Relaxed crystal structures

Ba4TiN4 (P-1), relaxed in r2SCANh:
{"group": "P-1", "cell": {"a": 6.708, "b": 6.786, "c": 9.61, "alpha": 72.33, "beta": 79.6, "gamma": 66.11}, "sites": [["Ba", "2i", 0.2114, 0.0063, 0.0613], ["Ba", "2i", 0.246, 0.7299, 0.4598], ["Ba", "2i", 0.2706, 0.0755, 0.6538], ["Ba", "2i", 0.2913, 0.5257, 0.8795], ["Ti", "2i", 0.2318, 0.3387, 0.2564], ["N", "2i", 0.0363, 0.1754, 0.3175], ["N", "2i", 0.077, 0.6394, 0.1389], ["N", "2i", 0.4011, 0.3141, 0.4118], ["N", "2i", 0.4587, 0.1823, 0.1262]]}

Ba32Ti7SiN32 (P1), relaxed in r2SCANh:
{"group": "P1", "cell": {"a": 13.928, "b": 13.813, "c": 9.24, "alpha": 73.54, "beta": 83.53, "gamma": 62.72}, "sites": [["Ba", "1a", 0.1057, 0.0032, 0.0613], ["Ba", "1a", 0.6034, 0.0072, 0.0603], ["Ba", "1a", 0.1044, 0.505, 0.0602], ["Ba", "1a", 0.6053, 0.5041, 0.064], ["Ba", "1a", 0.3707, 0.4909, 0.94], ["Ba", "1a", 0.8753, 0.4872, 0.9501], ["Ba", "1a", 0.3691, 0.993, 0.9423], ["Ba", "1a", 0.8712, 0.9943, 0.9419], ["Ba", "1a", 0.0863, 0.3599, 0.4581], ["Ba", "1a", 0.5859, 0.3666, 0.4619], ["Ba", "1a", 0.0861, 0.8683, 0.4563], ["Ba", "1a", 0.5862, 0.8681, 0.4602], ["Ba", "1a", 0.3854, 0.1302, 0.5381], ["Ba", "1a", 0.8904, 0.1323, 0.5405], ["Ba", "1a", 0.3873, 0.6296, 0.5421], ["Ba", "1a", 0.8898, 0.6315, 0.5435], ["Ba", "1a", 0.1562, 0.0532, 0.6291], ["Ba", "1a", 0.6533, 0.0572, 0.6358], ["Ba", "1a", 0.1545, 0.5499, 0.6367], ["Ba", "1a", 0.6531, 0.5577, 0.6393], ["Ba", "1a", 0.3196, 0.4405, 0.3667], ["Ba", "1a", 0.8175, 0.4443, 0.3727], ["Ba", "1a", 0.3206, 0.9395, 0.3633], ["Ba", "1a", 0.8188, 0.9451, 0.3671], ["Ba", "1a", 0.118, 0.2891, 0.875], ["Ba", "1a", 0.6211, 0.2992, 0.8625], ["Ba", "1a", 0.1187, 0.7965, 0.8592], ["Ba", "1a", 0.6202, 0.797, 0.8634], ["Ba", "1a", 0.353, 0.1992, 0.1434], ["Ba", "1a", 0.8623, 0.202, 0.143], ["Ba", "1a", 0.3553, 0.6969, 0.1408], ["Ba", "1a", 0.8559, 0.7039, 0.1423], ["Si", "1a", 0.1217, 0.1776, 0.2459], ["Ti", "1a", 0.6155, 0.1906, 0.2438], ["Ti", "1a", 0.1132, 0.6861, 0.2452], ["Ti", "1a", 0.6158, 0.6882, 0.2457], ["Ti", "1a", 0.3596, 0.3063, 0.7575], ["Ti", "1a", 0.8621, 0.3104, 0.7582], ["Ti", "1a", 0.3613, 0.8073, 0.7587], ["Ti", "1a", 0.8607, 0.8114, 0.7576], ["N", "1a", 0.0745, 0.0764, 0.3446], ["N", "1a", 0.5654, 0.0803, 0.3492], ["N", "1a", 0.0634, 0.5743, 0.3436], ["N", "1a", 0.5656, 0.5778, 0.3501], ["N", "1a", 0.4087, 0.4176, 0.6538], ["N", "1a", 0.9115, 0.4207, 0.6542], ["N", "1a", 0.4114, 0.9179, 0.6561], ["N", "1a", 0.9123, 0.9212, 0.6551], ["N", "1a", 0.0171, 0.3169, 0.1708], ["N", "1a", 0.5046, 0.3469, 0.1762], ["N", "1a", 0.001, 0.8421, 0.1794], ["N", "1a", 0.5064, 0.8442, 0.173], ["N", "1a", 0.471, 0.1503, 0.8236], ["N", "1a", 0.975, 0.1553, 0.8261], ["N", "1a", 0.4728, 0.651, 0.8272], ["N", "1a", 0.9716, 0.6549, 0.8269], ["N", "1a", 0.216, 0.1714, 0.372], ["N", "1a", 0.7208, 0.1768, 0.3789], ["N", "1a", 0.2168, 0.6723, 0.3821], ["N", "1a", 0.7187, 0.6746, 0.3836], ["N", "1a", 0.255, 0.3202, 0.6212], ["N", "1a", 0.7581, 0.3236, 0.6219], ["N", "1a", 0.2567, 0.8202, 0.6237], ["N", "1a", 0.7563, 0.8257, 0.6214], ["N", "1a", 0.2093, 0.1183, 0.0992], ["N", "1a", 0.7059, 0.1281, 0.0829], ["N", "1a", 0.2056, 0.6243, 0.0843], ["N", "1a", 0.7097, 0.6238, 0.0875], ["N", "1a", 0.2686, 0.3692, 0.9185], ["N", "1a", 0.7708, 0.3727, 0.919], ["N", "1a", 0.2699, 0.8685, 0.92], ["N", "1a", 0.7689, 0.8743, 0.9173]]}

Ba4TiN4 (P-1), relaxed in r2SCANh:
{"group": "P-1", "cell": {"a": 6.989, "b": 6.921, "c": 9.285, "alpha": 73.32, "beta": 83.33, "gamma": 62.51}, "sites": [["Ba", "2i", 0.2347, 0.0123, 0.06], ["Ba", "2i", 0.1976, 0.7354, 0.4597], ["Ba", "2i", 0.3354, 0.1119, 0.6342], ["Ba", "2i", 0.2643, 0.5991, 0.8601], ["Ti", "2i", 0.2522, 0.3806, 0.2435], ["N", "2i", 0.1539, 0.1588, 0.3471], ["N", "2i", 0.0291, 0.6936, 0.1759], ["N", "2i", 0.4613, 0.3523, 0.3783], ["N", "2i", 0.4356, 0.2563, 0.0835]]}

NaBa31Ti7PN32 (P1), relaxed in r2SCANh:
{"group": "P1", "cell": {"a": 14.428, "b": 13.815, "c": 9.206, "alpha": 73.8, "beta": 80.9, "gamma": 58.56}, "sites": [["Ba", "1a", 0.1057, 0.0032, 0.0613], ["Ba", "1a", 0.607, -0.0073, 0.063], ["Ba", "1a", 0.1084, 0.4854, 0.0831], ["Ba", "1a", 0.6074, 0.4952, 0.0604], ["Ba", "1a", 0.4069, 0.4316, 0.9807], ["Ba", "1a", 0.9113, 0.4237, 0.9806], ["Ba", "1a", 0.406, 0.9314, 0.9855], ["Ba", "1a", 0.9101, 0.9236, 0.9823], ["Na", "1a", 0.1394, 0.314, 0.4899], ["Ba", "1a", 0.6257, 0.3392, 0.4573], ["Ba", "1a", 0.1259, 0.8385, 0.4616], ["Ba", "1a", 0.6262, 0.8358, 0.4637], ["Ba", "1a", 0.3846, 0.0908, 0.5743], ["Ba", "1a", 0.898, 0.0825, 0.5721], ["Ba", "1a", 0.3931, 0.5839, 0.5831], ["Ba", "1a", 0.8998, 0.5742, 0.5763], ["Ba", "1a", 0.1381, 0.0487, 0.645], ["Ba", "1a", 0.6397, 0.0312, 0.6595], ["Ba", "1a", 0.1404, 0.5292, 0.6612], ["Ba", "1a", 0.6444, 0.5266, 0.6576], ["Ba", "1a", 0.3718, 0.3922, 0.3831], ["Ba", "1a", 0.899, 0.3755, 0.3869], ["Ba", "1a", 0.3787, 0.8874, 0.3816], ["Ba", "1a", 0.8786, 0.8817, 0.3837], ["Ba", "1a", 0.1765, 0.2382, 0.8823], ["Ba", "1a", 0.6728, 0.2363, 0.8821], ["Ba", "1a", 0.1731, 0.7455, 0.882], ["Ba", "1a", 0.675, 0.7363, 0.8852], ["Ba", "1a", 0.3411, 0.1869, 0.1595], ["Ba", "1a", 0.8367, 0.185, 0.151], ["Ba", "1a", 0.3403, 0.6875, 0.1554], ["Ba", "1a", 0.8404, 0.6837, 0.1551], ["P", "1a", 0.1461, 0.1469, 0.274], ["Ti", "1a", 0.6364, 0.1444, 0.2778], ["Ti", "1a", 0.1337, 0.6525, 0.275], ["Ti", "1a", 0.6398, 0.6398, 0.279], ["Ti", "1a", 0.3814, 0.2768, 0.7663], ["Ti", "1a", 0.8836, 0.271, 0.7646], ["Ti", "1a", 0.3794, 0.7824, 0.7652], ["Ti", "1a", 0.883, 0.7729, 0.7662], ["N", "1a", 0.049, 0.1133, 0.3493], ["N", "1a", 0.5259, 0.1, 0.3512], ["N", "1a", 0.0159, 0.6189, 0.3374], ["N", "1a", 0.5261, 0.5995, 0.3481], ["N", "1a", 0.4932, 0.3208, 0.6966], ["N", "1a", 0.9959, 0.3113, 0.6948], ["N", "1a", 0.4897, 0.8278, 0.6968], ["N", "1a", 0.9889, 0.8243, 0.6916], ["N", "1a", 0.095, 0.285, 0.1735], ["N", "1a", 0.5858, 0.3053, 0.1742], ["N", "1a", 0.0858, 0.8142, 0.1802], ["N", "1a", 0.5878, 0.801, 0.1737], ["N", "1a", 0.4325, 0.1147, 0.8663], ["N", "1a", 0.9337, 0.1093, 0.8629], ["N", "1a", 0.4299, 0.6216, 0.869], ["N", "1a", 0.9408, 0.6103, 0.872], ["N", "1a", 0.2264, 0.1253, 0.4099], ["N", "1a", 0.7308, 0.1146, 0.4366], ["N", "1a", 0.2281, 0.6179, 0.4376], ["N", "1a", 0.7297, 0.6127, 0.4412], ["N", "1a", 0.2886, 0.3081, 0.6072], ["N", "1a", 0.7945, 0.3017, 0.5997], ["N", "1a", 0.2894, 0.8096, 0.6034], ["N", "1a", 0.7913, 0.7989, 0.6081], ["N", "1a", 0.235, 0.06, 0.1576], ["N", "1a", 0.7388, 0.0553, 0.1384], ["N", "1a", 0.235, 0.5626, 0.1354], ["N", "1a", 0.7445, 0.5481, 0.1425], ["N", "1a", 0.2773, 0.367, 0.9046], ["N", "1a", 0.7793, 0.3619, 0.9031], ["N", "1a", 0.2745, 0.8751, 0.9012], ["N", "1a", 0.7765, 0.864, 0.9019]]}

CsBa31Ti7PN32 (P1), relaxed in r2SCANh:
{"group": "P1", "cell": {"a": 14.465, "b": 13.735, "c": 9.281, "alpha": 73.68, "beta": 80.52, "gamma": 58.97}, "sites": [["Ba", "1a", 0.1057, 0.0032, 0.0613], ["Ba", "1a", 0.6061, -0.0017, 0.0564], ["Ba", "1a", 0.1107, 0.4878, 0.0699], ["Ba", "1a", 0.606, 0.4959, 0.0596], ["Ba", "1a", 0.4072, 0.4324, 0.9707], ["Ba", "1a", 0.9127, 0.4253, 0.9775], ["Ba", "1a", 0.4043, 0.9367, 0.9921], ["Ba", "1a", 0.9108, 0.9266, 0.9775], ["Ba", "1a", 0.1262, 0.3378, 0.4672], ["Ba", "1a", 0.6268, 0.3424, 0.4567], ["Ba", "1a", 0.1263, 0.8409, 0.4592], ["Ba", "1a", 0.6272, 0.8393, 0.462], ["Ba", "1a", 0.3901, 0.0846, 0.5845], ["Ba", "1a", 0.8988, 0.0868, 0.5694], ["Ba", "1a", 0.3909, 0.5887, 0.5791], ["Ba", "1a", 0.8929, 0.5817, 0.5769], ["Ba", "1a", 0.1369, 0.0403, 0.6559], ["Ba", "1a", 0.6423, 0.0397, 0.6536], ["Ba", "1a", 0.138, 0.5356, 0.6576], ["Ba", "1a", 0.6416, 0.5315, 0.6577], ["Ba", "1a", 0.3775, 0.3993, 0.374], ["Ba", "1a", 0.8814, 0.3871, 0.3753], ["Ba", "1a", 0.374, 0.8983, 0.3825], ["Ba", "1a", 0.8781, 0.8858, 0.38], ["Ba", "1a", 0.1877, 0.2355, 0.9066], ["Ba", "1a", 0.6758, 0.2378, 0.8837], ["Ba", "1a", 0.1753, 0.7432, 0.8832], ["Ba", "1a", 0.6732, 0.7411, 0.8841], ["Cs", "1a", 0.3524, 0.2007, 0.183], ["Ba", "1a", 0.841, 0.1868, 0.1472], ["Ba", "1a", 0.3402, 0.6898, 0.1527], ["Ba", "1a", 0.84, 0.6858, 0.1514], ["P", "1a", 0.1423, 0.1467, 0.2819], ["Ti", "1a", 0.6438, 0.142, 0.2792], ["Ti", "1a", 0.1342, 0.6501, 0.2733], ["Ti", "1a", 0.6364, 0.6444, 0.2756], ["Ti", "1a", 0.3826, 0.2811, 0.7532], ["Ti", "1a", 0.8828, 0.2774, 0.7632], ["Ti", "1a", 0.3809, 0.7839, 0.7659], ["Ti", "1a", 0.8831, 0.7755, 0.7651], ["N", "1a", 0.0434, 0.1136, 0.3518], ["N", "1a", 0.5518, 0.0805, 0.3853], ["N", "1a", 0.0233, 0.6045, 0.3402], ["N", "1a", 0.5239, 0.6014, 0.3444], ["N", "1a", 0.4972, 0.3213, 0.6924], ["N", "1a", 0.9978, 0.3171, 0.7037], ["N", "1a", 0.4924, 0.8269, 0.6982], ["N", "1a", 0.9926, 0.8236, 0.6918], ["N", "1a", 0.0912, 0.2877, 0.1881], ["N", "1a", 0.5803, 0.3053, 0.1723], ["N", "1a", 0.0829, 0.8131, 0.1775], ["N", "1a", 0.5874, 0.8061, 0.1706], ["N", "1a", 0.4319, 0.1171, 0.8456], ["N", "1a", 0.9307, 0.1174, 0.8667], ["N", "1a", 0.4295, 0.6231, 0.8689], ["N", "1a", 0.9383, 0.6135, 0.8729], ["N", "1a", 0.2181, 0.1214, 0.4236], ["N", "1a", 0.7409, 0.1201, 0.4241], ["N", "1a", 0.2279, 0.6207, 0.4306], ["N", "1a", 0.7289, 0.6125, 0.4347], ["N", "1a", 0.2936, 0.3104, 0.5905], ["N", "1a", 0.7927, 0.307, 0.6017], ["N", "1a", 0.2898, 0.8121, 0.6059], ["N", "1a", 0.7947, 0.7989, 0.6074], ["N", "1a", 0.2286, 0.061, 0.1653], ["N", "1a", 0.7422, 0.0543, 0.1354], ["N", "1a", 0.236, 0.5609, 0.1341], ["N", "1a", 0.7405, 0.5513, 0.1408], ["N", "1a", 0.2741, 0.3806, 0.8788], ["N", "1a", 0.7779, 0.3692, 0.8984], ["N", "1a", 0.2765, 0.8768, 0.9023], ["N", "1a", 0.7769, 0.8665, 0.9003]]}

KBa31Ti7PN32 (P1), relaxed in r2SCANh:
{"group": "P1", "cell": {"a": 13.861, "b": 13.763, "c": 9.247, "alpha": 73.69, "beta": 83.58, "gamma": 63.05}, "sites": [["Ba", "1a", 0.1057, 0.0032, 0.0613], ["Ba", "1a", 0.6051, 0.0065, 0.0647], ["Ba", "1a", 0.1059, 0.5073, 0.0613], ["Ba", "1a", 0.6053, 0.51, 0.0585], ["Ba", "1a", 0.3725, 0.4934, 0.9418], ["Ba", "1a", 0.8794, 0.4868, 0.9566], ["Ba", "1a", 0.3674, 0.9979, 0.9423], ["Ba", "1a", 0.8718, 0.9975, 0.9429], ["Ba", "1a", 0.0774, 0.3645, 0.4576], ["Ba", "1a", 0.5901, 0.3725, 0.459], ["Ba", "1a", 0.0866, 0.8722, 0.4562], ["Ba", "1a", 0.5864, 0.8701, 0.4659], ["Ba", "1a", 0.3831, 0.1353, 0.534], ["Ba", "1a", 0.8905, 0.141, 0.5417], ["Ba", "1a", 0.3879, 0.6298, 0.549], ["Ba", "1a", 0.8875, 0.6347, 0.542], ["Ba", "1a", 0.1595, 0.0532, 0.6324], ["Ba", "1a", 0.6529, 0.0621, 0.6384], ["Ba", "1a", 0.1512, 0.5507, 0.6379], ["Ba", "1a", 0.6615, 0.5556, 0.6272], ["Ba", "1a", 0.3205, 0.4424, 0.3694], ["Ba", "1a", 0.863, 0.2024, 0.1478], ["Ba", "1a", 0.3258, 0.9373, 0.3641], ["Ba", "1a", 0.8189, 0.9478, 0.3694], ["Ba", "1a", 0.1191, 0.2882, 0.8719], ["Ba", "1a", 0.6236, 0.3014, 0.8649], ["Ba", "1a", 0.1179, 0.7957, 0.8608], ["Ba", "1a", 0.6188, 0.8013, 0.8625], ["Ba", "1a", 0.3574, 0.205, 0.1399], ["K", "1a", 0.8162, 0.447, 0.3554], ["Ba", "1a", 0.3555, 0.701, 0.1447], ["Ba", "1a", 0.8545, 0.7056, 0.1426], ["P", "1a", 0.1288, 0.1752, 0.2465], ["Ti", "1a", 0.616, 0.1927, 0.2463], ["Ti", "1a", 0.1134, 0.6879, 0.2476], ["Ti", "1a", 0.6146, 0.6926, 0.2434], ["Ti", "1a", 0.3594, 0.3081, 0.7568], ["Ti", "1a", 0.8664, 0.3136, 0.7641], ["Ti", "1a", 0.36, 0.8113, 0.7589], ["Ti", "1a", 0.862, 0.8158, 0.7579], ["N", "1a", 0.0807, 0.0825, 0.3405], ["N", "1a", 0.5659, 0.0819, 0.3509], ["N", "1a", 0.062, 0.5758, 0.3436], ["N", "1a", 0.5555, 0.5894, 0.3451], ["N", "1a", 0.4127, 0.4153, 0.6497], ["N", "1a", 0.9219, 0.4235, 0.6843], ["N", "1a", 0.4053, 0.9264, 0.6548], ["N", "1a", 0.9136, 0.9267, 0.6556], ["N", "1a", 0.0319, 0.3048, 0.1732], ["N", "1a", 0.5027, 0.3472, 0.1772], ["N", "1a", 0.0038, 0.845, 0.1798], ["N", "1a", 0.5052, 0.8496, 0.1667], ["N", "1a", 0.4681, 0.1519, 0.8301], ["N", "1a", 0.981, 0.159, 0.8259], ["N", "1a", 0.4734, 0.6566, 0.8209], ["N", "1a", 0.975, 0.6609, 0.8284], ["N", "1a", 0.2138, 0.1742, 0.3663], ["N", "1a", 0.7209, 0.1803, 0.3818], ["N", "1a", 0.2149, 0.675, 0.3869], ["N", "1a", 0.7146, 0.6841, 0.3815], ["N", "1a", 0.2528, 0.3209, 0.6219], ["N", "1a", 0.7602, 0.3249, 0.6317], ["N", "1a", 0.2551, 0.824, 0.6242], ["N", "1a", 0.7579, 0.8293, 0.6215], ["N", "1a", 0.2111, 0.1182, 0.1114], ["N", "1a", 0.7079, 0.1302, 0.0865], ["N", "1a", 0.2074, 0.6246, 0.0884], ["N", "1a", 0.7064, 0.6306, 0.0815], ["N", "1a", 0.2697, 0.3736, 0.9165], ["N", "1a", 0.7755, 0.3711, 0.9287], ["N", "1a", 0.2682, 0.8721, 0.9204], ["N", "1a", 0.7702, 0.8783, 0.9175]]}

KBa31Ti7VN32 (P1), relaxed in r2SCANh:
{"group": "P1", "cell": {"a": 13.379, "b": 13.533, "c": 9.62, "alpha": 72.2, "beta": 79.84, "gamma": 66.18}, "sites": [["Ba", "1a", 0.1057, 0.0032, 0.0613], ["Ba", "1a", 0.6074, -0.0001, 0.0644], ["Ba", "1a", 0.1061, 0.5038, 0.0655], ["Ba", "1a", 0.6066, 0.5014, 0.0625], ["Ba", "1a", 0.3934, 0.4998, 0.9408], ["Ba", "1a", 0.8952, 0.496, 0.9404], ["Ba", "1a", 0.3937, 1.0022, 0.9327], ["Ba", "1a", 0.8939, 0.9982, 0.9372], ["Ba", "1a", 0.1267, 0.3616, 0.4638], ["Ba", "1a", 0.6225, 0.3644, 0.4605], ["Ba", "1a", 0.1273, 0.8686, 0.4569], ["Ba", "1a", 0.6171, 0.8641, 0.4663], ["K", "1a", 0.3788, 0.1415, 0.5412], ["Ba", "1a", 0.8778, 0.1357, 0.5392], ["Ba", "1a", 0.3798, 0.639, 0.5395], ["Ba", "1a", 0.8765, 0.6347, 0.5401], ["Ba", "1a", 0.1365, 0.0413, 0.654], ["Ba", "1a", 0.6307, 0.0389, 0.651], ["Ba", "1a", 0.1334, 0.5431, 0.654], ["Ba", "1a", 0.6371, 0.5356, 0.6551], ["Ba", "1a", 0.3632, 0.462, 0.3538], ["Ba", "1a", 0.8669, 0.4606, 0.3486], ["Ba", "1a", 0.3606, 0.9782, 0.3497], ["Ba", "1a", 0.8653, 0.9592, 0.3494], ["Ba", "1a", 0.1481, 0.2661, 0.8784], ["Ba", "1a", 0.6415, 0.262, 0.8796], ["Ba", "1a", 0.1462, 0.7642, 0.8804], ["Ba", "1a", 0.647, 0.7603, 0.8788], ["Ba", "1a", 0.3595, 0.242, 0.1267], ["Ba", "1a", 0.8532, 0.236, 0.1203], ["Ba", "1a", 0.3577, 0.7378, 0.1233], ["Ba", "1a", 0.8552, 0.7383, 0.1193], ["V", "1a", 0.1134, 0.1719, 0.252], ["Ti", "1a", 0.6192, 0.167, 0.255], ["Ti", "1a", 0.1167, 0.6709, 0.2574], ["Ti", "1a", 0.6176, 0.6676, 0.2562], ["Ti", "1a", 0.3805, 0.3341, 0.7483], ["Ti", "1a", 0.8859, 0.3292, 0.7448], ["Ti", "1a", 0.3843, 0.8321, 0.7465], ["Ti", "1a", 0.8835, 0.8313, 0.7422], ["N", "1a", 0.0215, 0.0944, 0.3106], ["N", "1a", 0.5263, 0.0818, 0.3073], ["N", "1a", 0.0204, 0.587, 0.321], ["N", "1a", 0.5201, 0.5854, 0.3182], ["N", "1a", 0.4789, 0.4153, 0.6805], ["N", "1a", 0.9829, 0.4119, 0.6837], ["N", "1a", 0.4833, 0.9108, 0.6958], ["N", "1a", 0.9836, 0.9119, 0.6764], ["N", "1a", 0.0393, 0.3146, 0.1451], ["N", "1a", 0.5378, 0.3189, 0.1405], ["N", "1a", 0.0373, 0.8205, 0.1382], ["N", "1a", 0.5381, 0.817, 0.1346], ["N", "1a", 0.46, 0.186, 0.8739], ["N", "1a", 0.9665, 0.1782, 0.8591], ["N", "1a", 0.4618, 0.6793, 0.8591], ["N", "1a", 0.9597, 0.6808, 0.8644], ["N", "1a", 0.1875, 0.1616, 0.4007], ["N", "1a", 0.7041, 0.1552, 0.4117], ["N", "1a", 0.202, 0.6615, 0.411], ["N", "1a", 0.7013, 0.6565, 0.4121], ["N", "1a", 0.2923, 0.3473, 0.5971], ["N", "1a", 0.8, 0.3416, 0.5899], ["N", "1a", 0.3006, 0.8491, 0.586], ["N", "1a", 0.7977, 0.8423, 0.5884], ["N", "1a", 0.2211, 0.0993, 0.1309], ["N", "1a", 0.7342, 0.0926, 0.123], ["N", "1a", 0.2295, 0.5919, 0.1281], ["N", "1a", 0.7322, 0.5874, 0.1293], ["N", "1a", 0.2672, 0.414, 0.877], ["N", "1a", 0.7729, 0.4073, 0.8752], ["N", "1a", 0.2692, 0.9097, 0.8772], ["N", "1a", 0.7712, 0.9112, 0.8693]]}

Ba31CaTi7SiN32 (P1), relaxed in r2SCANh:
{"group": "P1", "cell": {"a": 13.182, "b": 13.366, "c": 9.689, "alpha": 72.54, "beta": 79.16, "gamma": 67.53}, "sites": [["Ba", "1a", 0.1057, 0.0032, 0.0613], ["Ba", "1a", 0.6022, 0.0095, 0.0656], ["Ba", "1a", 0.1077, 0.4983, 0.0749], ["Ba", "1a", 0.601, 0.5119, 0.0693], ["Ba", "1a", 0.3948, 0.4986, 0.9395], ["Ba", "1a", 0.8927, 0.5103, 0.9438], ["Ba", "1a", 0.3899, 1, 0.9485], ["Ba", "1a", 0.8924, 1.015, 0.9359], ["Ba", "1a", 0.1133, 0.344, 0.4719], ["Ba", "1a", 0.6314, 0.3689, 0.4655], ["Ba", "1a", 0.1213, 0.8718, 0.4532], ["Ba", "1a", 0.6291, 0.8781, 0.4605], ["Ba", "1a", 0.366, 0.1264, 0.5548], ["Ba", "1a", 0.9185, 0.1493, 0.5368], ["Ba", "1a", 0.3724, 0.6332, 0.5449], ["Ba", "1a", 0.8824, 0.6482, 0.5425], ["Ca", "1a", 0.161, -0.0043, 0.6653], ["Ba", "1a", 0.6338, 0.0531, 0.6584], ["Ba", "1a", 0.1384, 0.5297, 0.654], ["Ba", "1a", 0.6286, 0.5529, 0.6582], ["Ba", "1a", 0.3707, 0.452, 0.3509], ["Ba", "1a", 0.8599, 0.4822, 0.3492], ["Ba", "1a", 0.3675, 0.9573, 0.3519], ["Ba", "1a", 0.8594, 0.9886, 0.3448], ["Ba", "1a", 0.1383, 0.2608, 0.8953], ["Ba", "1a", 0.6432, 0.2707, 0.8846], ["Ba", "1a", 0.1459, 0.7552, 0.8837], ["Ba", "1a", 0.6495, 0.7701, 0.8824], ["Ba", "1a", 0.3425, 0.241, 0.125], ["Ba", "1a", 0.8474, 0.2521, 0.1294], ["Ba", "1a", 0.3517, 0.7402, 0.127], ["Ba", "1a", 0.8589, 0.7523, 0.1213], ["Si", "1a", 0.1163, 0.1563, 0.2659], ["Ti", "1a", 0.6073, 0.1794, 0.2605], ["Ti", "1a", 0.12, 0.6667, 0.2604], ["Ti", "1a", 0.6137, 0.6786, 0.2607], ["Ti", "1a", 0.3824, 0.3282, 0.7484], ["Ti", "1a", 0.8791, 0.3473, 0.7518], ["Ti", "1a", 0.3892, 0.8302, 0.7483], ["Ti", "1a", 0.8868, 0.8455, 0.7452], ["N", "1a", 0.0111, 0.0971, 0.2867], ["N", "1a", 0.5052, 0.0961, 0.3252], ["N", "1a", 0.0199, 0.5833, 0.3216], ["N", "1a", 0.5158, 0.5931, 0.3231], ["N", "1a", 0.4834, 0.4105, 0.6839], ["N", "1a", 0.9826, 0.4259, 0.6946], ["N", "1a", 0.4894, 0.9146, 0.6878], ["N", "1a", 0.9954, 0.9253, 0.6934], ["N", "1a", 0.0685, 0.3038, 0.1796], ["N", "1a", 0.5324, 0.3276, 0.1424], ["N", "1a", 0.0434, 0.8153, 0.1386], ["N", "1a", 0.5343, 0.8255, 0.1431], ["N", "1a", 0.4579, 0.1816, 0.8706], ["N", "1a", 0.9538, 0.1995, 0.8749], ["N", "1a", 0.4638, 0.6836, 0.8677], ["N", "1a", 0.9563, 0.6936, 0.8619], ["N", "1a", 0.1659, 0.1274, 0.4394], ["N", "1a", 0.6955, 0.1693, 0.4088], ["N", "1a", 0.1997, 0.6638, 0.4125], ["N", "1a", 0.6988, 0.6708, 0.4136], ["N", "1a", 0.2975, 0.333, 0.5965], ["N", "1a", 0.8036, 0.3522, 0.5936], ["N", "1a", 0.3029, 0.8381, 0.5979], ["N", "1a", 0.807, 0.8563, 0.5894], ["N", "1a", 0.2295, 0.0861, 0.1494], ["N", "1a", 0.7227, 0.1018, 0.1311], ["N", "1a", 0.2369, 0.5857, 0.1347], ["N", "1a", 0.73, 0.6003, 0.1319], ["N", "1a", 0.2677, 0.4092, 0.8748], ["N", "1a", 0.7627, 0.4298, 0.8739], ["N", "1a", 0.2689, 0.9139, 0.8669], ["N", "1a", 0.7702, 0.9227, 0.8727]]}
